Relaxed point defects in CON2S2 (P212121)

Each is one defect in a periodic cell, named by the atoms that it adds and removes. Nearby atoms may have rearranged, and its site needn't be the most stable one. Unless it was free, the lattice is the bulk crystal's, which may come from another functional.

One interstitial S atom (C12N24O12S25, charge +1, atomic moments summing to 0.6 μB), loosely relaxed in r2SCAN+rVV10:
73
Lattice="4.2223 9.3637 0 0 0 10.4155 8.4446 -9.3637 0" pbc="T T T"
S 4.973 -4.169 0.418
S 8.911 -3.899 0.375
S 4.875 5.15 0.4
N 8.677 -5.351 0.805
N 4.966 3.687 0.849
N 9.134 3.722 0.824
S 3.367 1.132 0.864
O 10.009 -3.192 1.035
O 5.838 6.094 0.962
O 5.876 -3.281 1.151
N 4.879 0.625 1.412
N 8.697 -8.757 1.685
C 9.017 -7.636 1.775
N 8.897 0.388 1.777
C 5.711 1.449 1.85
S 9.633 -6.085 1.944
C 9.338 1.465 1.876
S 6.097 3.063 1.915
S 5.769 -6.361 2.048
S 2.668 -1.589 3.166
S 11.09 -1.619 3.319
C 3.277 -3.133 3.402
S 6.748 -1.565 3.418
N 3.766 5.129 3.387
C 3.316 6.207 3.37
C 7.429 -3.094 3.514
N 7.91 5.146 3.528
N 7.875 -4.169 3.588
O 2.812 1.491 3.701
O 10.972 1.37 4.27
N 12.141 -0.91 4.399
O 6.515 1.39 4.436
N 3.392 -0.876 4.482
N 7.759 -0.838 4.513
S 3.433 0.638 4.72
S 12.04 0.553 4.842
S 7.64 0.614 4.976
S 9.893 -5.323 5.526
S 5.546 4.098 5.532
S 5.67 -5.32 5.589
N 9.971 -3.855 5.94
N 5.73 -3.84 5.984
N 5.663 5.554 5.98
O 4.466 3.301 6.125
O 8.89 -6.178 6.161
O 8.836 3.24 6.208
N 10.099 -0.486 6.831
C 9.67 -1.568 6.903
C 5.261 -1.592 7.025
S 4.686 -3.166 7.082
S 8.997 -3.099 7.051
N 5.589 -0.472 7.063
S 4.638 6.268 7.078
C 5.562 7.642 7.332
N 1.994 -0.783 7.576
S 3.885 1.809 8.278
S 7.91 1.65 8.387
S 7.88 -7.834 8.519
C 2.944 3.17 8.548
C 7.248 -6.28 8.577
N 6.839 -5.187 8.593
C 7.247 3.184 8.564
N 6.796 4.255 8.674
N 2.336 4.142 8.775
O 8.063 -1.388 9.2
O 3.69 7.882 9.389
N 11.045 0.824 9.589
N 3.249 0.939 9.618
N 6.988 0.908 9.553
O 3.957 -1.555 9.798
S 2.826 -0.673 9.914
S 7.084 -0.576 9.921
S 11.085 -0.653 9.989

One interstitial S atom (C12N24O12S25, charge -1, atomic moments summing to 0.7 μB), loosely relaxed in r2SCAN+rVV10:
73
Lattice="4.2223 9.3637 0 0 0 10.4155 8.4446 -9.3637 0" pbc="T T T"
S 9.42 -4.069 0.243
S 4.967 5.195 0.339
S 4.866 -4.01 0.401
S 8.502 -1.333 0.428
N 9.109 -5.511 0.688
N 4.916 3.728 0.754
N 9.102 3.867 0.785
O 10.56 -3.465 0.951
O 5.934 6.069 1.008
O 5.807 -3.156 1.124
N 4.726 0.378 1.679
N 0.521 0.523 1.828
C 5.18 1.45 1.753
C 0.916 1.621 1.832
S 5.842 2.985 1.912
S 1.579 3.154 1.904
S 5.934 -6.052 1.953
C 9.387 1.85 2.236
N 8.854 0.854 2.523
S 2.554 -1.621 3.167
C 3.206 -3.155 3.385
S 6.796 -1.543 3.447
S 11.165 -1.537 3.382
N 8.092 -4.074 3.468
C 7.571 -3.03 3.463
N 7.856 5.13 3.512
N 3.863 5.221 3.481
C 3.406 6.294 3.451
O 2.5 1.51 4.056
N 3.471 -0.857 4.307
O 11.238 1.56 4.324
O 6.502 1.391 4.391
N 12.179 -0.827 4.488
N 7.656 -0.868 4.69
S 3.458 0.615 4.708
S 7.971 -8.725 4.925
S 7.515 0.6 5.098
S 10.074 -5.314 5.584
S 5.735 -5.22 5.582
S 5.689 4.048 5.656
N 10.145 -3.833 5.956
N 5.687 -3.74 5.976
N 5.745 5.52 6.064
O 9.01 -6.107 6.215
O 8.984 3.245 6.204
O 4.698 3.195 6.311
N 5.246 -0.357 6.789
C 9.742 -1.581 6.943
C 5.022 -1.496 6.895
N 10.217 -0.516 6.909
S 9.053 -3.114 6.993
N 1.673 -0.486 6.966
S 4.628 -3.11 7.088
C 5.466 7.797 7.053
S 4.806 6.262 7.212
O 7.446 -1.569 8.188
S 7.924 -7.71 8.461
S 7.926 1.344 8.484
S 3.672 1.553 8.54
C 7.277 -6.17 8.589
N 6.835 -5.09 8.64
C 7.327 2.899 8.644
C 3.095 3.122 8.644
N 6.914 3.992 8.692
N 2.737 4.233 8.654
O 3.588 -1.498 9.411
O 3.834 7.989 9.366
S 7.014 -1.076 9.524
N 6.931 0.599 9.577
N 2.676 0.885 9.689
N 11.308 0.968 9.725
S 2.663 -0.593 10.087
S 11.405 -0.498 10.154

C in place of one O atom (C13N24O11S24, charge +2), loosely relaxed in r2SCAN+rVV10:
72
Lattice="4.2223 9.3637 0 0 0 10.4155 8.4446 -9.3637 0" pbc="T T T"
S 5.02 -4.04 0.304
S 9.329 -4.107 0.46
S 4.806 5.4 0.454
N 9.174 3.859 0.745
N 9.299 -5.6 0.794
N 4.681 3.921 0.834
O 6.065 -3.195 0.89
O 5.837 6.195 1.118
O 10.137 -3.187 1.258
N 0.552 0.397 1.543
N 4.64 0.554 1.716
N 8.957 0.578 1.817
C 0.97 1.468 1.751
C 5.043 1.646 1.814
C 9.442 1.64 1.838
S 5.936 -6.206 1.883
S 5.674 3.195 1.964
S 1.585 3.005 2.071
S 6.79 -1.561 3.148
C 7.482 -3.086 3.278
S 2.68 -1.645 3.335
S 11.106 -1.589 3.334
N 7.96 -4.148 3.358
C 3.361 -3.178 3.466
N 8.024 5.108 3.553
C 3.089 6.181 3.67
N 3.356 5.068 3.901
O 7.113 -7.806 4.043
O 6.611 1.469 4.059
N 7.704 -0.844 4.333
O 2.481 1.386 4.301
N 3.665 -0.897 4.443
N 12.084 -0.871 4.467
S 7.606 0.632 4.728
S 7.971 -8.743 4.767
S 3.558 0.566 4.87
S 5.667 -5.379 5.57
S 5.588 3.951 5.655
S 9.101 -5.072 5.798
N 5.869 -3.924 6.034
N 9.2 -3.528 6.033
N 5.693 5.435 6.001
O 8.78 3.256 6.181
O 4.537 3.193 6.358
N 9.82 -0.167 6.644
C 9.443 -1.235 6.919
C 5.52 -1.656 7.046
S 4.814 -3.177 7.083
N 1.8 -0.662 7.144
N 5.978 -0.583 7.065
S 4.691 6.191 7.08
C 5.476 7.672 7.092
S 9.011 -2.782 7.444
C 9.05 -5.784 7.463
C 8.068 -6.658 8.042
N 1.935 3.502 8.011
C 2.843 2.758 8.12
S 7.892 -8.3 8.224
N 7.941 -5.422 8.389
S 3.927 1.587 8.497
S 7.824 1.722 8.505
C 7.188 3.264 8.7
N 6.79 4.358 8.792
O 11.611 -1.562 9.303
O 8.187 -1.254 9.436
O 4.072 -1.37 9.561
N 2.895 0.905 9.629
N 11.126 0.911 9.552
N 6.925 0.956 9.666
S 3.017 -0.546 10.118
S 7.104 -0.502 10.097
S 10.951 -0.524 10.096

C in place of one O atom (C13N24O11S24, charge -2), loosely relaxed in r2SCAN+rVV10:
72
Lattice="4.2223 9.3637 0 0 0 10.4155 8.4446 -9.3637 0" pbc="T T T"
S 4.702 -4.004 0.387
S 4.94 5.36 0.36
S 9.339 -4.193 0.517
N 4.885 3.875 0.739
N 8.857 3.891 0.806
N 9.32 -5.659 0.942
O 5.674 -3.141 1.058
O 5.887 6.202 1.091
O 10.283 -3.323 1.222
N 4.712 0.508 1.646
N 8.797 0.537 1.732
C 5.135 1.592 1.732
C 9.231 1.619 1.761
S 5.652 -6.202 1.888
S 5.784 3.128 1.919
N 0.74 0.421 1.96
C 1.17 1.503 2.034
S 1.785 3.058 2.164
N 7.961 -4.103 3.239
S 6.769 -1.52 3.202
C 7.486 -3.037 3.258
S 11.173 -1.694 3.291
S 2.771 -1.533 3.384
C 3.273 -3.128 3.47
N 7.779 5.105 3.462
C 3.366 6.132 3.5
N 3.805 5.057 3.612
O 10.991 1.284 3.978
O 6.65 1.547 4.189
N 7.775 -0.76 4.267
O 2.847 1.477 4.313
N 12.14 -0.945 4.415
N 3.766 -0.9 4.551
S 12.022 0.55 4.714
S 7.719 0.695 4.722
S 3.771 0.567 4.987
S 5.959 -5.386 5.515
N 5.633 -3.858 5.677
S 5.74 4.215 5.711
N 9.557 -4.14 5.943
S 9.122 -5.643 6.148
N 5.762 5.692 6.095
O 9.2 3.079 6.2
C 7.523 -5.927 6.439
S 8.443 -2.982 6.434
O 4.789 3.335 6.396
C 9.498 -1.697 6.599
N 10.129 -0.719 6.707
N 1.59 -0.316 6.786
N 6.005 -0.643 7.005
C 5.422 7.975 7.028
C 5.612 -1.745 7.094
S 5.015 -3.295 7.17
S 4.859 6.416 7.301
S 7.38 -7.317 7.594
S 8.142 1.552 8.42
S 3.635 1.691 8.482
C 7.443 3.076 8.483
C 3.077 3.266 8.627
N 6.943 4.127 8.572
N 2.705 4.367 8.736
C 7.189 -6.229 8.845
O 3.585 -1.329 9.307
O 8.126 -1.499 9.41
O 4.151 7.894 9.361
N 7.093 0.849 9.511
N 7.01 -5.355 9.6
N 2.628 1.015 9.627
N 11.099 0.642 9.663
S 7.108 -0.612 9.96
S 2.625 -0.472 10
S 11.478 -0.719 10.06

C in place of one O atom (C13N24O11S24, charge +1, atomic moments summing to 0.6 μB), loosely relaxed in r2SCAN+rVV10:
72
Lattice="4.2223 9.3637 0 0 0 10.4155 8.4446 -9.3637 0" pbc="T T T"
S 5.04 -4.054 0.242
S 4.785 5.355 0.414
S 9.314 -4.101 0.458
N 4.982 -5.517 0.687
N 9.279 -5.592 0.806
N 4.698 3.884 0.828
O 6.044 -3.185 0.859
O 5.804 6.186 1.052
O 10.156 -3.194 1.235
N 0.56 0.412 1.581
N 4.65 0.536 1.772
N 8.923 0.582 1.793
C 0.975 1.487 1.775
C 5.061 1.626 1.843
C 9.422 1.637 1.805
S 5.932 -6.216 1.855
S 5.698 3.174 1.96
S 1.589 3.027 2.078
S 6.792 -1.529 3.209
N 7.925 -4.136 3.274
C 7.477 -3.059 3.272
S 2.648 -1.659 3.315
C 3.303 -3.203 3.414
S 11.109 -1.585 3.37
N 7.947 5.073 3.465
C 3.199 6.203 3.623
N 3.538 5.096 3.771
O 6.634 1.482 4.12
O 11.178 1.52 4.057
O 2.503 1.352 4.241
N 3.634 -0.941 4.444
N 7.757 -0.817 4.351
N 12.102 -0.84 4.474
S 7.895 -8.707 4.774
S 7.668 0.657 4.75
S 3.549 0.53 4.853
S 5.64 -5.28 5.533
S 5.612 3.956 5.675
S 9.112 -5.199 5.821
N 5.808 -3.81 5.943
N 9.356 -3.593 5.908
N 5.703 5.444 6.009
O 8.85 3.316 6.261
O 4.554 3.2 6.361
N 9.881 -0.227 6.718
C 9.495 -1.308 6.928
C 5.505 -1.559 7.031
N 5.904 -0.463 7.021
S 4.859 -3.105 7.116
N 1.791 -0.649 7.136
S 4.67 6.211 7.055
C 5.465 7.685 7.083
S 8.912 -2.829 7.322
C 9.028 -5.783 7.5
C 8.054 -6.668 8.091
N 1.892 3.479 8.103
C 2.825 2.776 8.216
S 7.914 -8.317 8.262
N 7.897 -5.441 8.433
S 3.925 1.605 8.55
S 7.846 1.724 8.541
C 7.196 3.264 8.693
N 6.779 4.352 8.774
O 11.743 -1.581 9.379
O 8.143 -1.234 9.529
O 4.042 -1.415 9.552
N 11.116 0.865 9.562
N 2.916 0.879 9.674
N 6.886 0.983 9.681
S 2.996 -0.584 10.12
S 10.982 -0.571 10.114
S 7.052 -0.47 10.138

C in place of one O atom (C13N24O11S24, charge -1, atomic moments summing to 0.7 μB), loosely relaxed in r2SCAN+rVV10:
72
Lattice="4.2223 9.3637 0 0 0 10.4155 8.4446 -9.3637 0" pbc="T T T"
S 4.945 5.369 0.414
S 9.326 -4.121 0.485
S 4.713 -4.012 0.472
N 4.88 3.882 0.773
N 8.889 3.87 0.841
N 9.273 -5.593 0.89
O 5.698 -3.162 1.142
O 10.297 -3.28 1.189
O 5.901 6.194 1.157
N 4.712 0.51 1.676
N 8.842 0.486 1.693
C 9.274 1.569 1.736
N 0.715 0.447 1.825
C 5.132 1.596 1.762
S 5.701 -6.255 1.884
C 1.138 1.531 1.917
S 5.786 3.131 1.943
S 1.753 3.084 2.081
S 6.82 -1.553 3.225
C 7.519 -3.078 3.319
S 11.205 -1.677 3.258
N 7.974 -4.152 3.35
S 2.782 -1.551 3.362
C 3.375 -3.112 3.526
C 3.368 6.138 3.497
N 3.779 5.055 3.64
N 7.971 5.149 3.599
O 11.005 1.305 3.981
O 6.721 1.522 4.173
N 12.204 -0.913 4.34
N 7.819 -0.791 4.301
O 2.744 1.493 4.252
N 3.753 -0.845 4.51
S 12.086 0.577 4.653
S 7.774 0.673 4.733
S 3.713 0.628 4.921
S 5.935 -5.475 5.544
S 5.759 4.183 5.69
N 5.924 -3.888 5.879
S 9.06 -5.671 6.132
N 9.57 -4.185 6.095
N 5.775 5.663 6.07
O 9.083 3.132 6.221
C 7.47 -6.041 6.368
O 4.792 3.309 6.357
S 8.558 -2.961 6.564
C 9.681 -1.727 6.651
N 10.332 -0.763 6.743
N 1.581 -0.331 6.806
C 5.502 -1.735 7.035
N 5.899 -0.637 6.987
C 5.401 7.952 6.99
S 4.956 -3.321 7.092
S 4.815 6.392 7.222
S 7.243 -7.356 7.641
S 7.998 1.539 8.495
S 3.673 1.663 8.458
C 7.343 3.081 8.571
C 3.099 3.232 8.627
N 6.915 4.166 8.624
N 2.718 4.33 8.731
C 7.094 -6.124 8.776
O 3.641 -1.393 9.249
O 3.985 7.938 9.328
O 8.061 -1.463 9.377
N 6.95 -5.188 9.468
N 6.955 0.837 9.587
N 11.083 0.794 9.582
N 2.68 0.954 9.588
S 2.681 -0.534 9.946
S 7.027 -0.638 9.994
S 11.405 -0.584 10.014

C in place of one N atom (C13N23O12S24, charge +1), loosely relaxed in r2SCAN+rVV10:
72
Lattice="4.2223 9.3637 0 0 0 10.4155 8.4446 -9.3637 0" pbc="T T T"
S 4.954 5.149 0.337
S 4.939 -4.062 0.354
S 9.73 -3.768 0.599
N 4.837 3.677 0.741
N 9.019 3.821 0.721
O 9.214 -2.444 0.96
O 5.963 5.97 1.002
O 5.996 -3.317 1.051
N 4.753 0.312 1.73
N 8.408 -8.381 1.773
S 5.789 -6.253 1.843
C 9.275 -4.771 1.839
C 5.153 1.408 1.765
C 9.119 -7.461 1.863
C 9.267 1.609 1.879
S 5.791 2.956 1.894
N 8.755 0.563 1.953
S 1.784 3.149 2.043
N 8.431 -4.243 2.767
C 7.907 -3.165 2.922
N 3.51 5.397 3.075
S 6.931 -1.89 3.249
S 2.661 -1.764 3.324
C 3.215 6.511 3.276
C 3.283 -3.316 3.443
S 11.079 -1.288 3.401
N 7.905 4.953 3.509
O 2.511 1.204 4.21
O 6.612 1.069 4.277
N 7.87 -1.162 4.427
O 11.009 1.541 4.391
N 3.651 -1.068 4.466
N 12.22 -0.692 4.455
S 7.898 -8.603 4.937
S 7.669 0.289 4.892
S 3.54 0.405 4.876
S 5.664 -5.356 5.587
S 9.975 -5.282 5.561
S 5.551 3.98 5.602
N 10.038 -3.791 5.913
N 5.747 -3.892 6.026
N 5.591 5.464 5.98
O 8.947 -6.084 6.227
O 8.873 3.164 6.217
O 4.593 3.112 6.288
N 10.176 -0.43 6.839
C 9.751 -1.515 6.907
N 5.798 -0.562 6.935
C 5.372 -1.644 7.032
N 1.555 -0.563 7.039
S 9.097 -3.053 7.067
S 4.66 6.187 7.149
C 5.34 7.719 7.059
S 4.748 -3.194 7.164
S 7.836 1.589 8.397
S 7.939 -7.66 8.452
S 3.626 1.451 8.609
C 2.949 2.985 8.642
C 7.231 3.14 8.588
N 2.505 4.064 8.619
N 6.842 4.237 8.683
C 7.534 -6.06 8.767
N 7.279 -4.943 8.998
O 7.945 -1.411 9.046
O 3.731 -1.52 9.444
O 11.898 -1.43 9.434
N 11.099 1.026 9.528
N 6.938 0.865 9.595
N 2.619 0.767 9.743
S 7.019 -0.641 9.875
S 10.974 -0.428 9.967
S 2.706 -0.717 10.113

C in place of one N atom (C13N23O12S24, charge -1), loosely relaxed in r2SCAN+rVV10:
72
Lattice="4.2223 9.3637 0 0 0 10.4155 8.4446 -9.3637 0" pbc="T T T"
S 4.917 -4.072 0.431
S 4.737 5.304 0.364
S 9.341 -3.835 0.487
N 4.761 3.817 0.712
C 9.019 -5.368 0.821
N 9.153 3.809 0.786
O 5.824 -3.171 1.146
O 10.578 -3.187 1.144
O 5.66 6.169 1.109
N 0.509 0.499 1.736
N 4.702 0.478 1.747
N 8.915 0.478 1.687
C 9.392 1.539 1.776
C 0.924 1.59 1.791
C 5.098 1.576 1.785
S 5.875 -6.305 1.924
S 1.6 3.127 1.876
S 5.725 3.128 1.884
S 11.144 -1.677 3.128
S 2.595 -1.616 3.312
S 6.931 -1.597 3.263
C 3.244 -3.16 3.383
N 7.905 5.123 3.422
C 3.335 6.147 3.404
C 7.502 -3.164 3.492
N 7.854 -4.266 3.648
N 3.803 5.104 3.653
O 6.84 1.449 4.115
O 10.969 1.396 4.123
O 2.515 1.378 4.272
N 3.64 -0.918 4.401
N 7.881 -0.871 4.417
N 12 -0.941 4.371
S 11.945 0.525 4.79
S 3.576 0.551 4.834
S 7.828 0.609 4.797
S 5.608 -5.296 5.608
S 9.895 -5.304 5.568
S 5.737 4.047 5.598
N 5.671 -3.816 5.989
N 9.966 -3.827 5.965
N 5.776 5.518 6.014
O 8.898 -6.138 6.241
O 4.739 3.176 6.218
O 8.816 3.24 6.262
N 1.642 -0.489 6.909
N 5.837 -0.464 6.937
C 9.637 -1.576 7.009
C 5.394 -1.542 6.997
N 10.039 -0.482 6.96
C 5.427 7.795 6.977
S 4.72 -3.073 7.127
S 9.004 -3.128 7.128
S 4.774 6.253 7.111
S 3.683 1.544 8.502
S 7.865 1.643 8.522
N 2.7 4.203 8.528
S 7.925 -7.745 8.559
C 7.221 -6.226 8.608
N 6.736 -5.167 8.571
C 3.062 3.096 8.561
C 7.249 3.197 8.674
N 6.842 4.288 8.746
O 7.931 -1.364 9.263
O 3.753 -1.458 9.395
O 3.849 7.983 9.366
N 2.695 0.85 9.638
N 11.137 0.875 9.645
N 6.889 0.919 9.658
S 6.948 -0.573 9.997
S 11.237 -0.609 10.021
S 2.744 -0.621 10.054

C in place of one S atom (C13N24O12S23, charge +2), loosely relaxed in r2SCAN+rVV10:
72
Lattice="4.2223 9.3637 0 0 0 10.4155 8.4446 -9.3637 0" pbc="T T T"
S 9.044 -4.005 0.322
S 4.897 -4.021 0.362
S 4.963 5.378 0.497
N 8.954 -5.494 0.687
N 9.051 3.857 0.733
N 4.909 3.89 0.83
O 10.141 -3.244 0.922
O 5.799 -3.179 1.152
O 5.931 6.203 1.237
S 1.629 3.159 1.678
N 4.645 0.531 1.812
N 8.893 0.525 1.782
C 0.973 1.623 1.788
C 5.122 1.596 1.821
C 9.305 1.617 1.819
S 5.728 -6.201 1.948
N 0.619 0.525 1.976
S 5.844 3.109 1.95
S 10.981 -1.604 3.18
S 2.641 -1.543 3.173
S 6.838 -1.545 3.35
N 8.12 -4.088 3.421
C 7.609 -3.039 3.412
C 3.124 6.196 3.361
C 3.185 -3.112 3.539
N 3.55 5.117 3.494
N 7.713 5.157 3.796
O 10.976 1.42 4.18
O 2.998 1.76 4.159
N 3.459 -0.791 4.329
N 11.916 -0.964 4.409
N 7.792 -0.748 4.443
O 6.451 1.443 4.4
S 11.896 0.506 4.844
S 3.838 0.52 4.919
S 7.606 0.69 4.928
S 2.325 3.002 5.071
S 5.219 4.17 5.452
S 5.766 -5.272 5.606
O 3.985 3.338 5.948
N 5.789 -3.788 5.992
N 9.707 -4.012 6.079
O 1.588 2.392 6.117
N 5.336 5.521 6.111
O 9.009 3.24 6.277
C 9.637 -2.903 6.418
C 9.686 -1.596 6.809
N 5.613 -0.453 6.861
C 5.299 -1.571 6.994
N 1.846 -0.624 7.002
N 9.823 -0.486 7.13
C 5.436 7.768 7.118
S 4.786 -3.159 7.164
S 4.517 6.352 7.232
S 7.982 -7.828 8.541
C 7.392 -6.259 8.538
N 7.036 -5.15 8.469
S 7.878 1.631 8.549
C 7.107 3.121 8.541
N 6.582 4.165 8.505
S 3.748 1.664 8.734
N 2.684 4.3 8.73
C 3.068 3.198 8.781
O 3.715 7.928 9.304
O 3.831 -1.415 9.476
O 8.104 -1.362 9.492
N 2.685 0.874 9.725
N 6.88 0.884 9.654
N 11.202 0.898 9.699
S 11.208 -0.594 10.048
S 2.762 -0.615 10.071
S 7.026 -0.578 10.088

C in place of one S atom (C13N24O12S23, charge +4, atomic moments summing to 1.4 μB), loosely relaxed in r2SCAN+rVV10:
72
Lattice="4.2223 9.3637 0 0 0 10.4155 8.4446 -9.3637 0" pbc="T T T"
S 9.023 -4.008 0.179
S 5.073 -4.038 0.287
S 4.888 5.355 0.504
N 8.89 -5.495 0.598
O 10.088 -3.264 0.846
N 9.065 3.873 0.751
O 6.173 -3.311 0.922
N 4.86 3.863 0.863
O 5.85 6.201 1.216
C 0.893 1.649 1.723
S 1.512 3.214 1.668
N 4.726 0.5 1.805
N 8.735 0.59 1.753
C 9.241 1.64 1.814
S 5.775 -6.222 1.896
N 0.545 0.541 1.86
C 5.159 1.584 1.855
S 5.814 3.127 1.993
S 10.952 -1.607 3.19
S 2.54 -1.543 3.207
S 6.88 -1.629 3.428
C 3.056 6.186 3.377
N 8.165 -4.174 3.516
C 3.171 -3.096 3.47
C 7.676 -3.112 3.493
N 3.43 5.087 3.507
N 7.791 5.186 3.64
O 10.921 1.418 4.089
O 2.867 1.753 4.208
N 3.427 -0.788 4.313
N 11.917 -0.929 4.369
O 6.515 1.408 4.38
N 7.845 -0.796 4.467
S 11.878 0.553 4.771
S 3.761 0.551 4.879
S 7.662 0.663 4.914
S 2.27 3.049 5.184
S 5.144 4.187 5.386
S 5.66 -5.294 5.58
N 5.75 -3.797 5.947
O 3.923 3.358 5.953
N 5.305 5.505 6.083
N 9.79 -3.979 6.202
O 1.602 2.419 6.261
O 8.869 3.276 6.267
C 9.704 -2.854 6.481
C 9.737 -1.53 6.825
N 5.704 -0.439 6.882
C 5.352 -1.551 6.963
S 4.771 -3.119 7.093
N 1.968 -0.672 7.112
N 9.851 -0.406 7.109
S 4.538 6.362 7.217
C 5.529 7.734 7.159
N 6.889 -5.243 8.448
C 7.333 -6.321 8.523
N 6.545 4.161 8.533
S 7.973 -7.876 8.575
S 7.872 1.635 8.577
C 7.098 3.133 8.572
S 3.777 1.651 8.727
C 3.103 3.19 8.808
N 2.697 4.286 8.792
O 3.801 7.953 9.425
O 4.026 -1.318 9.573
O 8.188 -1.271 9.556
N 6.846 0.897 9.625
N 2.734 0.884 9.74
N 11.142 0.87 9.688
S 7.037 -0.568 10.108
S 11.213 -0.618 10.1
S 2.892 -0.6 10.151

C in place of one S atom (C13N24O12S23, charge -2), loosely relaxed in r2SCAN+rVV10:
72
Lattice="4.2223 9.3637 0 0 0 10.4155 8.4446 -9.3637 0" pbc="T T T"
S 9.139 -4.069 0.373
S 4.929 5.293 0.413
S 4.723 -4.214 0.566
N 9.046 -5.532 0.819
N 4.846 3.821 0.814
O 10.179 -3.253 0.997
N 8.941 3.701 1.04
O 5.982 6.118 1.006
O 5.631 -3.261 1.197
N 8.912 0.346 1.644
N 4.778 0.435 1.622
N 0.639 0.491 1.654
C 5.184 1.523 1.738
C 1.002 1.59 1.801
C 9.29 1.417 1.911
S 5.799 3.069 1.944
S 1.581 3.155 1.976
S 9.853 2.968 2.222
S 6.797 -1.598 3.23
C 7.444 -3.139 3.349
S 2.601 -1.537 3.343
S 11.142 -1.49 3.254
N 7.863 -4.229 3.363
N 4.029 5.371 3.364
C 3.447 6.39 3.357
C 3.22 -3.088 3.507
N 7.848 5.185 3.591
O 6.895 1.475 4.041
O 2.793 1.572 3.98
N 12.088 -0.665 4.417
N 7.627 -0.923 4.493
N 3.6 -0.818 4.455
O 10.332 1.212 4.509
S 3.657 0.684 4.751
S 7.676 0.552 4.883
S 11.311 0.378 5.298
S 5.678 4.099 5.641
S 5.874 -5.252 5.694
N 10.181 -4.247 5.798
S 9.526 -5.667 5.885
N 5.828 -3.732 5.939
N 5.751 5.582 6.018
C 9.99 -3.051 6.173
C 10.109 -1.788 6.246
O 4.662 3.273 6.305
N 10.055 -0.541 6.358
O 9.211 3.321 6.556
O 8.229 -5.779 6.684
N 1.654 -0.417 6.937
C 5.384 -1.505 7.019
N 5.68 -0.376 6.968
C 5.426 7.871 6.976
S 4.752 6.338 7.097
S 4.901 -3.096 7.176
S 7.7 -7.642 8.503
S 8.009 1.576 8.461
S 3.662 1.669 8.45
C 7.301 3.092 8.598
C 3.063 3.223 8.667
N 6.808 4.146 8.687
N 2.684 4.316 8.814
C 7.068 -6.139 8.893
N 6.651 -5.088 9.18
O 3.721 -1.424 9.335
O 8.196 -1.428 9.287
O 3.8 7.993 9.3
N 6.992 0.814 9.542
N 2.72 0.928 9.596
N 11.103 0.888 9.698
S 7.12 -0.667 9.912
S 11.238 -0.596 10.038
S 2.751 -0.549 9.991

C in place of one S atom (C13N24O12S23, charge +1, atomic moments summing to 0.7 μB), loosely relaxed in r2SCAN+rVV10:
72
Lattice="4.2223 9.3637 0 0 0 10.4155 8.4446 -9.3637 0" pbc="T T T"
S 9.022 -4.021 0.297
S 4.936 -4.031 0.36
S 4.927 5.44 0.482
N 8.94 -5.513 0.64
N 9.084 3.857 0.762
N 4.86 3.954 0.833
O 10.082 -3.248 0.948
O 5.904 -3.178 1.052
O 5.915 6.258 1.195
C 0.913 1.592 1.704
S 1.582 3.13 1.66
N 0.543 0.492 1.832
N 8.899 0.518 1.785
N 4.574 0.634 1.848
C 9.337 1.599 1.82
S 5.79 -6.232 1.93
C 5.082 1.684 1.86
S 5.825 3.188 1.943
S 11.014 -1.691 3.206
S 6.89 -1.591 3.313
S 2.636 -1.46 3.313
N 8.014 -4.204 3.411
C 7.57 -3.125 3.394
C 3.098 6.095 3.433
N 3.753 -4.078 3.547
C 3.331 -2.996 3.459
N 3.462 4.997 3.595
O 6.683 1.398 4.219
O 10.998 1.401 4.16
O 2.576 1.635 4.274
N 11.95 -0.993 4.387
N 7.859 -0.86 4.449
N 3.537 -0.708 4.427
S 11.932 0.48 4.801
S 7.742 0.612 4.857
S 3.641 0.688 4.984
S 1.77 2.982 5.197
S 5.731 -5.237 5.629
S 5.669 4.022 5.55
N 5.801 -3.758 6.02
N 5.703 5.489 5.976
O 4.633 3.169 6.145
N 9.345 -3.985 6.172
O 8.927 3.302 6.265
O 1.19 2.401 6.389
C 9.485 -2.874 6.489
C 9.707 -1.576 6.837
N 5.707 -0.387 6.849
C 5.372 -1.497 6.995
N 1.689 -0.586 6.977
C 5.407 7.726 7.013
N 9.948 -0.478 7.122
S 4.7 6.203 7.088
S 4.817 -3.07 7.172
N 6.95 -5.236 8.474
S 3.716 1.68 8.535
S 7.962 -7.891 8.596
C 7.348 -6.329 8.554
S 7.852 1.66 8.558
C 3.05 3.219 8.664
C 7.211 3.207 8.662
N 2.642 4.312 8.726
N 6.808 4.302 8.713
O 3.83 -1.389 9.393
O 7.986 -1.337 9.437
O 3.695 7.893 9.387
N 2.726 0.918 9.623
N 6.856 0.95 9.687
N 11.135 0.853 9.725
S 2.792 -0.561 10.007
S 11.156 -0.638 10.086
S 6.96 -0.525 10.087
